Relaxed structures from a DFT study of an O vacancy near the interface of amorphous HfO2 on amorphous In2O3

They can include metastable forms and reference structures, such as a clean host or a free molecule. Learned potentials proposed many of the starting structures, and made any amorphous part.

A reaction's end (H2Hf40In52O157), relaxed in r2SCAN:
251
Lattice="11 0 0 0 11 0 0 0 26.2338" pbc="T T T"
O 10.957 9.619 0.043
Hf 5.406 5.534 0.217
Hf 7.761 8.166 0.233
O 5.854 9.532 0.209
O 9.578 7.26 0.319
O 1.292 1.064 0.474
O 10.889 4.644 0.466
In 9.737 0.228 0.631
In 1.738 5.756 0.635
O 3.815 6.608 0.559
O 7.665 0.942 0.73
O 2.625 3.778 1.117
O 2.83 9.74 1.112
In 5.702 0.422 1.351
In 0.669 3.007 1.5
In 4.377 8.386 1.503
O 3.806 1.361 1.57
O 8.679 9.46 1.656
O 6.524 7.454 1.766
O 9.884 1.949 1.872
In 10.728 8.415 1.914
In 7.912 2.917 2.007
O 5.514 4.769 2.058
O 1.475 7.304 2.14
In 2.144 0.226 2.436
O 6.078 2.112 2.625
In 4.194 3.175 2.665
O 0.944 4.818 2.935
O 8.191 4.75 3.071
O 0.217 10.259 3.061
O 5.592 10.212 3.157
O 1.329 1.985 3.313
In 7.434 9.163 3.291
In 6.429 6.016 3.451
O 4.249 7.521 3.455
In 10.089 5.413 3.613
O 9.93 7.532 3.717
In 2.343 6.48 3.824
In 10.253 1.433 3.919
O 8.225 2.014 4.052
O 3.464 4.551 4.184
In 6.322 0.976 4.533
O 2.677 10.593 4.488
O 4.33 2.032 4.627
O 7.09 7.622 4.559
In 1.534 3.643 4.674
O 10.382 3.448 4.75
In 4.213 9.07 4.896
O 7.879 10.443 4.901
In 0.789 9.641 5.045
O 2.218 8.088 5.314
In 8.255 3.631 5.447
O 6.382 5.036 5.409
O 1.254 5.626 5.586
O 10.694 0.495 5.701
O 9.206 5.539 5.671
In 8.913 7.572 5.651
In 4.774 3.734 5.809
In 3.193 0.902 6.121
O 6.684 2.403 6.199
O 5.087 10.7 6.152
O 1.818 2.58 6.441
O 10.35 8.919 6.464
In 8.965 10.575 6.646
O 4.594 7.927 6.679
In 10.731 4.965 7.011
In 2.607 6.748 7.015
O 4.16 5.207 7.243
In 6.006 6.348 7.155
O 7.564 7.917 7.214
O 9.64 3.124 7.435
In 0.313 1.609 7.539
O 4.205 2.349 7.461
O 1.874 10.91 7.597
In 6.002 1.383 7.864
In 5.724 9.337 7.897
O 1.548 5.029 8.142
O 7.395 10.777 8.075
O 10.068 6.472 8.315
O 10.107 0.114 8.391
In 2.959 3.624 8.54
O 7.278 5.153 8.595
O 1.68 7.713 8.593
In 0.364 9.294 8.572
O 4.707 10.962 9.009
In 8.26 7.175 9.096
O 5.934 7.64 9.128
In 8.705 3.498 9.341
O 1.504 2.169 9.365
In 2.661 0.349 9.596
O 6.631 2.378 9.602
In 0.687 6.077 9.713
O 9.566 8.865 9.7
O 10.441 4.378 10.02
In 8.625 10.807 9.997
O 4.044 4.181 10.184
In 6.036 4.475 10.174
O 1.349 9.989 10.444
O 9.339 1.804 10.634
O 6.682 10.001 10.845
In 5.586 0.814 10.865
In 0.364 2.882 11.094
O 7.928 7.308 11.194
In 5.68 7.995 11.177
O 3.606 1.118 11.343
O 7.834 4.251 11.301
O 3.575 7.422 11.26
O 1.681 4.718 11.548
O 0.476 7.152 11.457
O 5.741 5.887 11.734
In 9.703 8.27 11.814
In 2.009 8.606 11.86
In 3.663 5.407 11.963
O 9.049 10.287 12.066
In 8.298 2.581 12.434
O 6.741 1.191 12.503
O 0.976 1.589 12.746
In 7.687 5.854 12.732
O 10.244 3.673 12.886
In 0.24 5.503 12.948
In 3.058 2.226 13.045
O 4.472 3.691 13.116
O 5.845 8.667 13.198
In 7.207 10.254 13.213
O 0.229 9.048 13.294
In 10.518 10.996 13.321
O 9.522 6.784 13.404
O 3.138 9.06 13.562
O 9.29 1.56 14.024
O 7.229 3.485 14.176
O 1.625 3.922 14.24
O 3.996 6.077 14.171
O 3.686 0.995 14.599
Hf 0.143 2.656 14.614
O 6.737 6.02 14.566
O 0.807 6.424 14.75
Hf 4.547 8.084 14.721
O 8.758 9.271 14.676
Hf 5.421 4.314 14.797
In 2.267 10.423 14.834
O 6.923 0.345 15.139
O 0.528 0.544 15.147
Hf 10.465 8.02 15.122
Hf 2.458 5.496 15.533
Hf 7.963 2.206 15.62
O 9.706 3.642 15.657
O 1.222 8.818 15.728
O 6.197 8.42 15.848
O 3.62 3.844 15.932
O 3.883 9.745 16.099
Hf 4.957 0.616 16.194
O 5.927 2.595 16.254
O 9.274 6.536 16.263
Hf 7.191 6.831 16.428
O 3.376 7.171 16.351
Hf 8.106 10.056 16.472
O 9.156 0.819 16.602
O 0.904 2.454 16.622
O 5.729 5.369 16.695
O 10.068 9.353 16.903
Hf 9.434 4.745 17.301
Hf 0.104 0.762 17.403
O 1.803 5.061 17.403
Hf 2.306 8.516 17.385
O 8.071 3.237 17.476
O 6.3 10.713 17.472
O 3.662 1.167 17.602
Hf 2.612 3.097 17.65
O 7.841 8.362 17.774
O 1.542 10.398 17.877
Hf 6.273 4.004 17.991
O 7.705 5.633 18.224
O 0.717 7.466 18.164
O 4.435 3.439 18.55
O 10.643 4.459 18.817
Hf 9.962 8.606 18.816
O 8.527 10.341 18.858
O 1.504 1.642 18.954
O 10.099 1.535 19.053
Hf 6.612 9.66 19.122
O 3.167 8.945 19.252
Hf 2.905 0.129 19.354
Hf 1.252 5.786 19.391
O 5.869 7.84 19.464
O 2.131 3.852 19.647
O 3.27 6.059 19.749
O 4.951 10.757 19.76
O 9.128 7.172 19.918
O 6.162 4.558 20.01
Hf 0.271 2.898 20.158
Hf 7.199 6.398 20.23
O 10.579 9.856 20.258
Hf 8.977 0.561 20.452
Hf 4.094 3.882 20.495
O 7.267 1.782 20.553
Hf 4.07 7.598 20.586
O 3.646 1.739 20.736
O 0.599 7.349 20.689
O 7.144 10.259 21.085
O 0.345 4.863 21.228
O 2.019 10.68 21.236
Hf 5.521 0.893 21.297
O 8.495 5.085 21.268
O 9.63 2.439 21.359
O 5.513 6.568 21.588
Hf 7.548 3.441 21.822
Hf 0.913 9.03 21.751
O 5.403 2.953 21.891
Hf 9.958 6.483 21.858
O 1.128 2.39 22.007
O 7.838 7.518 22.014
O 2.862 7.974 22.13
O 3.276 4.676 22.161
O 9.353 0.066 22.396
O 10.053 8.477 22.631
O 4.446 0.009 22.696
Hf 2.554 1.022 22.795
Hf 8.05 9.51 22.897
Hf 1.394 4.403 23.097
Hf 10.3 1.716 23.313
O 6.612 4.677 23.25
O 0.674 6.426 23.261
Hf 6.553 6.693 23.435
O 8.314 2.697 23.48
O 6.139 8.711 23.591
Hf 4.651 4.081 23.682
O 1.193 8.991 23.823
O 6.955 0.103 23.875
O 0.934 0.533 23.862
O 2.959 2.771 23.857
O 9.22 6.243 23.921
O 10.815 3.579 24.041
H 5.776 2.425 24.113
Hf 2.679 7.2 24.099
O 4.672 6.172 24.178
Hf 5.111 10.206 24.527
O 2.382 5.195 24.683
Hf 10.508 7.849 24.691
O 8.631 8.97 24.789
O 3.322 0.394 24.867
O 3.569 8.862 24.885
O 9.423 1.165 25.055
Hf 7.404 1.755 25.055
In 9.397 4.643 25.275
O 6.92 6.561 25.515
Hf 1.853 10.085 25.513
H 5.525 1.009 25.681
O 4.78 3.829 25.705
O 1.299 7.439 25.654
In 3.123 2.24 25.954
O 7.826 3.597 26.167

A reaction's end (Hf40In52O157), relaxed in r2SCAN:
249
Lattice="11 0 0 0 11 0 0 0 26.2338" pbc="T T T"
O 10.949 9.621 0.014
Hf 5.508 5.51 0.232
Hf 7.625 8.188 0.196
O 9.52 7.298 0.316
O 1.327 1.086 0.367
O 7.412 0.957 0.539
O 10.876 4.625 0.499
O 3.817 6.467 0.501
In 9.547 0.135 0.612
In 1.738 5.724 0.816
O 2.831 9.808 1.034
O 2.605 3.747 1.06
In 5.617 0.26 1.414
In 0.604 2.9 1.369
O 3.84 1.36 1.459
O 6.323 7.252 1.526
O 8.537 9.465 1.611
In 4.048 8.219 1.66
O 9.743 1.877 1.805
In 10.804 8.403 1.895
O 5.586 4.584 1.997
In 7.804 3.004 2.055
O 1.756 7.489 2.143
In 2.131 0.226 2.418
O 6.092 1.925 2.655
In 4.197 3.095 2.675
O 8.173 4.91 2.855
O 1.003 4.982 2.882
O 5.341 9.838 2.96
O 0.193 10.27 2.977
O 1.28 2.01 3.189
In 7.359 9.269 3.321
In 6.334 6.017 3.423
In 10.053 5.398 3.54
O 4.313 7.299 3.574
O 10.159 7.529 3.718
In 10.18 1.478 3.887
In 2.312 6.47 3.917
O 8.188 2.209 4.103
O 3.468 4.491 4.149
O 7.245 7.593 4.396
O 2.65 10.601 4.439
O 4.342 2.025 4.635
O 10.411 3.495 4.622
In 1.532 3.634 4.613
In 6.34 1.1 4.659
O 7.842 10.577 4.844
In 4.186 9.045 4.895
In 0.751 9.643 4.99
O 2.213 8.115 5.335
O 6.384 5.047 5.38
O 10.646 0.513 5.646
In 8.273 3.677 5.616
O 9.258 5.547 5.634
O 1.329 5.591 5.629
In 8.971 7.574 5.612
In 4.745 3.758 5.826
In 3.18 0.881 6.122
O 5.08 10.691 6.111
O 6.667 2.468 6.308
O 1.796 2.551 6.368
O 10.344 8.949 6.453
In 8.941 10.58 6.643
O 4.599 7.924 6.686
In 10.783 5.005 7.013
In 2.647 6.774 7.066
O 7.571 7.917 7.144
In 6.026 6.348 7.153
O 4.184 5.211 7.28
O 9.649 3.176 7.406
In 0.315 1.611 7.511
O 4.168 2.339 7.467
O 1.855 10.911 7.606
In 5.974 1.407 7.942
In 5.71 9.35 7.891
O 7.376 10.786 8.082
O 1.575 5.048 8.179
O 10.08 6.499 8.301
O 10.092 0.143 8.378
In 2.972 3.632 8.578
O 7.306 5.151 8.591
O 1.689 7.742 8.625
In 0.368 9.326 8.557
O 4.692 10.959 9.036
In 8.263 7.21 9.069
O 5.983 7.655 9.123
In 8.721 3.52 9.348
O 1.496 2.184 9.359
In 2.648 0.363 9.609
O 6.627 2.386 9.668
In 0.68 6.109 9.715
O 9.568 8.885 9.694
O 10.446 4.409 10.041
In 8.616 10.823 9.994
O 4.066 4.178 10.214
In 6.056 4.494 10.179
O 1.318 10.018 10.473
O 9.35 1.817 10.647
In 5.569 0.823 10.912
O 6.669 10.008 10.892
In 0.369 2.892 11.089
O 7.942 7.317 11.19
In 5.695 8.006 11.178
O 7.849 4.268 11.322
O 3.595 7.428 11.25
O 3.584 1.12 11.374
O 0.49 7.157 11.476
O 1.695 4.706 11.577
O 5.751 5.9 11.749
In 9.714 8.276 11.799
In 2.027 8.612 11.832
In 3.673 5.413 11.959
O 9.041 10.282 12.079
In 8.294 2.583 12.435
O 6.738 1.195 12.546
In 7.697 5.874 12.73
O 0.969 1.593 12.752
O 10.247 3.669 12.904
In 0.237 5.5 12.938
In 3.047 2.243 13.061
O 4.479 3.691 13.132
O 5.848 8.653 13.23
In 7.204 10.245 13.217
In 10.545 0.019 13.261
O 0.218 9.056 13.319
O 9.533 6.797 13.414
O 3.125 9.031 13.566
O 9.284 1.548 14.028
O 7.226 3.49 14.191
O 4.004 6.069 14.179
O 1.634 3.896 14.259
O 3.659 0.987 14.612
Hf 0.139 2.641 14.616
O 6.753 6.025 14.576
O 0.81 6.418 14.741
Hf 4.542 8.071 14.725
O 8.723 9.213 14.742
Hf 5.426 4.321 14.792
In 2.246 10.398 14.818
O 0.51 0.519 15.142
Hf 10.465 8.011 15.103
O 6.907 0.33 15.163
Hf 2.452 5.488 15.522
Hf 7.953 2.192 15.61
O 9.706 3.634 15.66
O 1.21 8.805 15.758
O 3.622 3.841 15.947
O 6.163 8.399 15.904
O 3.859 9.733 16.099
Hf 4.941 0.595 16.182
O 5.918 2.582 16.266
O 9.288 6.536 16.288
Hf 7.189 6.828 16.425
O 3.363 7.152 16.358
Hf 8.091 10.057 16.498
O 9.132 0.825 16.611
O 0.896 2.412 16.627
O 5.729 5.357 16.701
O 10.095 9.465 16.964
Hf 9.431 4.729 17.287
Hf 0.089 0.689 17.376
O 1.757 5.039 17.379
Hf 2.314 8.502 17.397
O 8.064 3.225 17.475
O 6.252 10.669 17.48
O 3.67 1.147 17.617
Hf 2.591 3.086 17.623
O 7.888 8.351 17.793
O 1.554 10.375 17.917
Hf 6.254 3.963 17.969
O 7.675 5.604 18.228
O 0.696 7.474 18.17
O 4.424 3.404 18.555
O 10.635 4.41 18.799
Hf 9.931 8.593 18.804
O 8.457 10.365 18.889
O 1.527 1.631 18.961
O 10.11 1.473 19.051
Hf 6.566 9.686 19.157
O 3.232 8.988 19.252
Hf 2.943 0.125 19.354
Hf 1.245 5.782 19.358
O 5.884 7.835 19.466
O 2.147 3.849 19.633
O 3.212 6.175 19.621
O 9.165 7.079 19.879
O 5 10.811 19.857
Hf 0.269 2.866 20.103
O 6.186 4.436 20.06
Hf 7.212 6.357 20.164
O 10.47 9.809 20.319
Hf 8.973 0.552 20.467
Hf 4.105 3.698 20.503
O 7.235 1.749 20.626
Hf 4.061 7.595 20.569
O 0.604 7.342 20.693
O 3.645 1.7 20.833
O 0.314 4.842 21.195
O 7.153 10.241 21.172
O 1.915 10.694 21.191
O 9.639 2.408 21.34
O 8.467 5.075 21.287
Hf 5.582 0.796 21.54
O 5.532 6.536 21.543
Hf 7.475 3.452 21.793
Hf 9.982 6.441 21.823
Hf 0.923 9.015 21.756
O 7.882 7.498 21.939
O 1.095 2.387 21.99
O 3.227 4.704 21.993
O 5.371 2.869 22.104
O 2.842 7.971 22.129
O 9.318 0.077 22.458
O 10.074 8.436 22.636
O 4.238 10.734 22.578
Hf 2.558 1.01 22.741
Hf 8.195 9.374 22.797
Hf 1.369 4.375 23.018
O 0.689 6.379 23.237
Hf 10.309 1.752 23.28
O 6.531 4.668 23.268
O 8.364 2.796 23.448
Hf 6.581 6.675 23.359
O 6.268 8.77 23.506
Hf 4.467 4.312 23.628
O 6.375 0.673 23.819
O 2.951 2.784 23.765
O 0.946 0.544 23.854
O 9.216 6.266 23.894
O 1.159 8.968 23.867
O 10.835 3.587 24.065
O 4.664 6.332 24.088
Hf 2.611 7.192 24.103
Hf 5.031 10.07 24.418
O 2.563 5.134 24.499
Hf 10.486 7.855 24.738
O 3.436 0.456 24.847
O 8.612 9.033 24.766
O 3.479 8.865 24.898
O 9.357 1.187 25.05
Hf 7.475 1.937 25.033
In 9.417 4.738 25.302
O 6.947 6.536 25.403
O 4.982 3.692 25.509
Hf 1.823 10.219 25.482
O 1.215 7.232 25.667
In 3.152 2.307 25.876
O 7.811 3.687 26.155
O 5.945 9.64 26.231

A reaction's end (H2Hf40In52O157), relaxed in HSE06:
251
Lattice="11 0 0 0 11 0 0 0 26.2338" pbc="T T T"
O 10.962 9.601 0.013
O 5.812 9.64 0.082
Hf 5.411 5.651 0.217
Hf 7.697 8.175 0.215
O 9.525 7.298 0.32
O 1.266 1.097 0.43
O 10.88 4.6 0.383
O 3.746 6.601 0.528
O 7.572 0.753 0.588
In 1.69 5.735 0.749
In 9.714 0.156 0.758
O 2.572 3.771 1.054
O 2.797 9.795 1.065
In 5.657 0.349 1.403
O 3.836 1.403 1.473
In 0.572 2.993 1.465
O 6.291 7.323 1.516
In 4.255 8.381 1.573
O 8.595 9.416 1.662
O 9.736 1.94 1.921
In 10.738 8.381 1.902
In 7.837 3.105 2.049
O 5.577 4.678 1.974
O 1.552 7.369 2.109
In 2.101 0.252 2.413
O 6.148 2.007 2.602
In 4.231 3.164 2.617
O 0.889 4.855 2.847
O 8.19 5.02 2.784
O 0.189 10.247 2.924
O 5.383 9.955 2.961
O 1.222 2.009 3.241
In 7.375 9.385 3.328
In 6.345 6.079 3.398
O 4.269 7.434 3.497
In 10.033 5.427 3.588
O 10.099 7.535 3.742
In 2.328 6.524 3.815
In 10.128 1.655 4.015
O 3.467 4.559 4.074
O 8.162 2.434 4.18
O 7.179 7.693 4.362
O 2.615 10.668 4.44
O 4.361 2.114 4.6
In 1.591 3.655 4.567
In 6.342 1.216 4.658
O 10.466 3.607 4.843
O 7.852 10.725 4.816
In 4.15 9.115 4.857
In 0.705 9.688 4.949
O 2.182 8.171 5.244
O 6.341 5.123 5.376
O 1.365 5.653 5.531
In 8.901 7.64 5.555
O 10.61 0.551 5.659
O 9.193 5.623 5.657
In 4.711 3.822 5.811
In 8.157 3.798 5.774
In 3.175 0.937 6.105
O 5.043 10.739 6.072
O 1.776 2.576 6.337
O 6.61 2.522 6.361
O 10.287 8.99 6.416
O 4.553 7.997 6.664
In 8.906 10.623 6.652
In 10.822 4.942 6.809
In 2.625 6.826 6.934
O 7.54 7.947 7.113
O 4.113 5.286 7.198
In 5.948 6.414 7.179
In 0.3 1.654 7.517
O 4.135 2.401 7.456
O 9.67 3.248 7.518
O 1.841 10.973 7.603
In 5.653 9.437 7.864
In 5.939 1.477 8.01
O 1.493 5.028 8.103
O 7.349 10.84 8.081
O 10.072 0.179 8.377
O 1.5 7.739 8.387
O 9.818 6.053 8.452
In 0.398 9.463 8.512
In 2.932 3.675 8.576
O 7.205 5.188 8.568
In 8.185 7.311 9.028
O 4.659 10.983 9.022
O 5.958 7.755 9.095
O 1.476 2.198 9.348
In 9.025 4.07 9.385
In 0.619 6.212 9.538
In 2.662 0.405 9.611
O 9.613 8.866 9.621
O 6.413 2.338 9.8
In 8.609 10.885 10.01
O 4.067 4.4 10.077
In 6.082 4.406 10.172
O 1.424 9.946 10.388
O 10.72 4.541 10.488
O 9.391 1.875 10.616
O 6.644 10.04 10.882
In 5.501 0.825 10.992
O 7.97 7.345 11.142
In 0.388 2.671 11.159
In 5.705 8.003 11.168
O 7.944 4.295 11.257
O 3.628 7.4 11.276
O 3.529 1.182 11.386
O 0.623 7.069 11.388
O 5.816 5.883 11.698
In 9.795 8.238 11.691
In 2.065 8.598 11.836
O 1.979 4.215 11.913
In 3.751 5.383 11.956
O 9.049 10.217 12.062
In 8.347 2.574 12.396
O 6.796 1.189 12.527
In 0.291 5.33 12.694
In 7.723 5.887 12.678
O 0.93 1.424 12.83
O 10.288 3.555 12.972
In 2.973 2.389 13.066
O 4.596 3.661 13.109
O 5.878 8.647 13.211
O 0.251 8.969 13.19
In 7.199 10.252 13.175
O 9.609 6.717 13.263
In 10.447 10.867 13.441
O 3.135 9.047 13.557
O 9.257 1.478 14.029
O 7.284 3.473 14.146
O 4.067 6.037 14.167
O 1.683 3.721 14.431
O 6.853 5.997 14.544
O 0.915 6.292 14.493
O 3.661 1.014 14.591
Hf 0.143 2.538 14.662
Hf 4.548 8.056 14.717
Hf 5.496 4.306 14.761
O 8.932 9.195 14.811
In 2.267 10.416 14.807
Hf 10.54 7.782 14.913
O 6.949 0.267 15.142
O 0.509 0.437 15.214
Hf 2.492 5.423 15.476
Hf 7.966 2.175 15.582
O 9.707 3.568 15.673
O 1.139 8.728 15.701
O 6.167 8.332 15.882
O 3.705 3.849 15.966
Hf 4.962 0.588 16.137
O 3.867 9.715 16.056
O 5.949 2.558 16.226
O 9.361 6.47 16.218
O 3.345 7.147 16.296
Hf 7.249 6.814 16.397
Hf 8.196 10.074 16.525
O 9.147 0.864 16.617
O 0.903 2.363 16.678
O 5.794 5.356 16.665
O 10.186 9.679 17.211
Hf 9.443 4.677 17.277
O 1.773 5.023 17.34
Hf 2.294 8.485 17.339
Hf 0.096 0.628 17.44
O 6.279 10.628 17.44
O 8.054 3.211 17.471
O 3.716 1.138 17.6
Hf 2.613 3.053 17.59
O 7.989 8.342 17.741
O 1.673 10.373 17.846
Hf 6.264 3.963 17.95
O 7.704 5.596 18.221
O 0.705 7.449 18.153
O 4.447 3.382 18.55
O 10.653 4.39 18.785
Hf 9.995 8.573 18.865
O 8.419 10.366 18.936
O 1.547 1.569 18.999
O 10.112 1.469 19.075
Hf 6.571 9.652 19.115
O 3.252 8.939 19.206
Hf 2.976 0.089 19.326
Hf 1.257 5.756 19.324
O 5.907 7.791 19.446
O 2.166 3.82 19.595
O 3.212 6.146 19.626
O 5.021 10.767 19.85
O 9.119 7.081 19.915
Hf 0.291 2.845 20.091
O 6.196 4.406 20.056
Hf 7.206 6.327 20.179
O 10.508 9.843 20.331
Hf 8.984 0.544 20.482
Hf 4.129 3.656 20.49
Hf 4.07 7.572 20.541
O 0.549 7.372 20.642
O 7.265 1.748 20.669
O 3.695 1.67 20.814
O 0.331 4.847 21.161
O 7.144 10.21 21.161
O 1.98 10.657 21.202
O 8.448 5.068 21.341
O 9.689 2.385 21.359
Hf 5.633 0.751 21.51
O 5.531 6.517 21.552
Hf 9.958 6.461 21.818
Hf 0.917 9.013 21.755
Hf 7.473 3.434 21.86
O 1.145 2.378 21.977
O 3.238 4.656 21.98
O 7.865 7.507 21.98
O 5.392 2.822 22.142
O 2.834 7.957 22.092
O 9.327 0.066 22.469
O 10.044 8.448 22.644
O 4.292 10.784 22.629
Hf 2.607 1.015 22.724
Hf 8.124 9.416 22.837
Hf 1.366 4.389 22.967
O 0.683 6.394 23.179
Hf 10.383 1.711 23.263
O 6.514 4.646 23.305
Hf 6.59 6.658 23.373
O 8.392 2.741 23.488
O 6.218 8.71 23.546
Hf 4.446 4.324 23.636
O 6.632 0.397 23.757
O 1.014 0.522 23.837
O 2.972 2.771 23.809
O 9.228 6.229 23.911
O 1.15 8.956 23.852
O 10.858 3.562 24.005
O 4.664 6.338 24.124
Hf 2.593 7.2 24.066
O 2.542 5.157 24.445
Hf 5.032 10.05 24.438
Hf 10.47 7.844 24.718
O 8.582 9.004 24.784
O 3.442 0.443 24.901
O 3.46 8.868 24.874
Hf 7.673 1.675 25.047
O 9.562 1.095 25.086
In 9.399 4.612 25.212
O 6.952 6.542 25.427
Hf 1.829 10.179 25.481
H 5.601 1.684 25.579
H 5.522 2.485 25.637
O 4.851 3.878 25.577
O 1.2 7.227 25.608
In 2.999 2.277 25.9
O 7.894 3.477 26.128

A reaction's end (H2Hf40In52O157), relaxed in HSE06:
251
Lattice="11 0 0 0 11 0 0 0 26.2338" pbc="T T T"
O 10.93 9.629 0.053
Hf 5.414 5.571 0.212
Hf 7.742 8.121 0.229
O 5.79 9.545 0.252
O 10.865 4.596 0.441
O 9.556 7.261 0.351
O 1.272 1.076 0.484
O 3.769 6.576 0.521
In 1.711 5.693 0.566
In 9.7 0.216 0.662
O 7.636 0.941 0.759
O 2.582 3.751 1.121
O 2.764 9.737 1.125
In 5.661 0.437 1.364
In 4.294 8.367 1.41
In 0.623 2.973 1.489
O 3.768 1.363 1.591
O 6.395 7.301 1.593
O 8.623 9.447 1.645
O 9.846 1.917 1.933
In 10.749 8.385 1.877
In 7.88 2.913 1.998
O 5.482 4.758 2.05
O 1.446 7.197 2.095
In 2.093 0.229 2.437
O 6.053 2.12 2.634
In 4.18 3.188 2.639
O 0.837 4.724 2.928
O 0.232 10.178 3.034
O 8.137 4.747 3.133
O 5.587 10.285 3.2
O 1.246 1.962 3.333
In 7.45 9.343 3.305
In 6.287 6.114 3.401
O 4.251 7.562 3.406
In 10.058 5.441 3.585
O 9.963 7.524 3.688
In 2.344 6.481 3.769
In 10.197 1.536 4.014
O 8.179 2.084 4.062
O 3.419 4.585 4.131
O 7.114 7.7 4.404
O 2.642 10.622 4.506
In 6.269 1.044 4.567
O 4.287 2.104 4.627
In 1.532 3.631 4.629
O 10.345 3.503 4.919
In 4.188 9.119 4.854
O 7.865 10.544 4.932
In 0.753 9.639 5.012
O 2.208 8.094 5.232
In 8.056 3.815 5.253
O 6.267 5.157 5.358
O 1.244 5.638 5.515
In 8.864 7.614 5.557
O 10.667 0.497 5.715
O 9.154 5.595 5.658
In 4.71 3.795 5.804
In 3.177 0.941 6.123
O 5.053 10.763 6.118
O 6.631 2.525 6.194
O 1.786 2.574 6.396
O 10.301 8.92 6.415
O 4.576 8.012 6.653
In 8.955 10.584 6.675
In 10.729 4.852 6.828
In 2.569 6.757 6.905
O 7.553 7.93 7.145
O 4.096 5.288 7.178
In 5.933 6.415 7.192
O 4.174 2.418 7.46
In 0.324 1.621 7.579
O 1.868 10.948 7.623
O 9.829 3.151 7.697
In 6.009 1.503 7.901
In 5.681 9.445 7.869
O 1.487 5.01 8.078
O 7.377 10.854 8.057
O 10.098 0.116 8.412
O 1.498 7.705 8.375
O 9.805 5.996 8.477
In 2.928 3.662 8.577
O 7.177 5.228 8.584
In 0.42 9.426 8.559
O 4.699 0.017 8.984
In 8.182 7.258 9.048
O 5.94 7.77 9.1
O 1.524 2.167 9.381
In 9.045 3.997 9.427
In 0.617 6.17 9.535
In 2.709 0.384 9.626
O 9.623 8.823 9.631
O 6.471 2.356 9.705
In 8.627 10.865 10.034
O 4.071 4.393 10.069
In 6.084 4.403 10.167
O 1.476 9.918 10.384
O 10.745 4.516 10.518
O 9.411 1.856 10.629
O 6.685 10.055 10.823
In 5.55 0.849 10.917
In 0.417 2.645 11.19
O 7.947 4.275 11.247
O 7.963 7.334 11.152
In 5.715 7.995 11.173
O 3.635 7.393 11.29
O 3.586 1.181 11.371
O 0.629 7.054 11.372
O 5.825 5.872 11.693
In 9.793 8.224 11.705
O 2.002 4.202 11.914
In 2.065 8.576 11.868
In 3.765 5.377 11.97
O 9.053 10.21 12.076
In 8.376 2.572 12.417
O 6.812 1.205 12.476
In 0.312 5.315 12.698
In 7.729 5.863 12.689
O 0.963 1.414 12.853
O 10.297 3.547 12.977
In 2.995 2.38 13.071
O 4.607 3.665 13.11
O 5.873 8.68 13.181
O 0.259 8.952 13.169
In 7.188 10.283 13.177
O 9.615 6.7 13.257
In 10.4 10.81 13.548
O 3.141 9.068 13.567
O 9.267 1.482 14.047
O 7.298 3.487 14.134
O 4.077 6.047 14.172
O 1.68 3.74 14.436
O 6.859 6.006 14.543
O 0.939 6.303 14.477
O 3.685 1.026 14.591
Hf 0.154 2.54 14.681
Hf 4.551 8.075 14.728
Hf 5.501 4.314 14.773
O 8.993 9.253 14.791
In 2.283 10.445 14.823
Hf 10.558 7.764 14.914
O 6.963 0.283 15.126
O 0.519 0.451 15.237
Hf 2.506 5.427 15.492
Hf 7.974 2.206 15.6
O 9.711 3.585 15.68
O 1.13 8.745 15.683
O 6.196 8.365 15.841
O 3.709 3.858 15.964
O 3.886 9.734 16.06
Hf 4.973 0.612 16.16
O 5.956 2.581 16.211
O 9.371 6.491 16.198
O 3.347 7.174 16.292
Hf 7.262 6.837 16.4
Hf 8.215 10.093 16.529
O 9.145 0.893 16.639
O 0.899 2.384 16.691
O 5.789 5.397 16.661
O 10.193 9.707 17.226
Hf 9.448 4.703 17.294
Hf 2.275 8.504 17.335
O 1.797 5.044 17.359
O 6.326 10.68 17.448
Hf 0.084 0.662 17.485
O 8.049 3.248 17.477
O 3.7 1.167 17.592
Hf 2.617 3.056 17.618
O 7.974 8.371 17.721
O 1.679 10.402 17.819
Hf 6.266 4.023 17.965
O 0.712 7.449 18.148
O 7.74 5.649 18.203
O 4.446 3.421 18.55
O 10.647 4.437 18.817
Hf 10.026 8.61 18.9
O 1.506 1.574 19.011
O 8.46 10.34 18.974
O 10.088 1.514 19.113
Hf 6.591 9.664 19.122
O 3.184 8.9 19.21
Hf 2.926 0.104 19.34
Hf 1.251 5.758 19.352
O 5.891 7.824 19.443
O 2.128 3.823 19.605
O 3.26 6.026 19.748
O 4.96 10.759 19.76
O 6.169 4.557 19.983
O 9.093 7.182 19.962
Hf 0.276 2.872 20.159
Hf 7.204 6.386 20.223
O 10.608 9.885 20.312
Hf 8.956 0.568 20.508
Hf 4.094 3.875 20.477
O 7.268 1.789 20.61
O 0.556 7.369 20.631
Hf 4.058 7.583 20.55
O 3.652 1.732 20.75
O 7.084 10.264 21.146
O 0.355 4.858 21.209
Hf 5.519 0.898 21.303
O 8.489 5.08 21.285
O 2.063 10.639 21.252
O 9.641 2.432 21.405
O 5.494 6.554 21.555
Hf 9.961 6.478 21.848
Hf 0.93 9.006 21.766
O 5.403 2.966 21.891
Hf 7.543 3.448 21.861
O 1.138 2.382 22.008
O 7.818 7.505 22.057
O 2.868 7.97 22.109
O 3.276 4.648 22.158
O 9.318 0.059 22.448
O 10.049 8.46 22.638
O 4.46 0.045 22.729
Hf 2.559 1.023 22.778
Hf 8.018 9.498 22.916
Hf 1.397 4.397 23.065
O 0.745 6.452 23.182
Hf 10.301 1.704 23.337
O 6.592 4.687 23.257
Hf 6.467 6.709 23.403
O 8.322 2.719 23.526
O 6.097 8.72 23.605
Hf 4.64 4.067 23.686
O 1.181 8.984 23.836
O 0.94 0.524 23.859
O 2.964 2.757 23.868
O 9.338 6.203 23.938
O 6.952 0.077 23.96
O 10.836 3.561 24.03
H 5.784 2.408 24.11
Hf 2.645 7.194 24.092
O 4.624 6.168 24.167
Hf 5.085 10.213 24.55
O 2.351 5.183 24.67
Hf 10.486 7.835 24.683
O 8.605 8.923 24.795
O 3.309 0.397 24.892
O 3.529 8.868 24.906
O 9.423 1.177 25.097
Hf 7.401 1.746 25.078
In 9.396 4.581 25.24
O 6.934 6.537 25.436
Hf 1.819 10.109 25.503
O 1.25 7.398 25.642
H 5.497 1.038 25.71
O 4.779 3.841 25.71
In 3.117 2.244 25.958
O 7.834 3.591 26.195
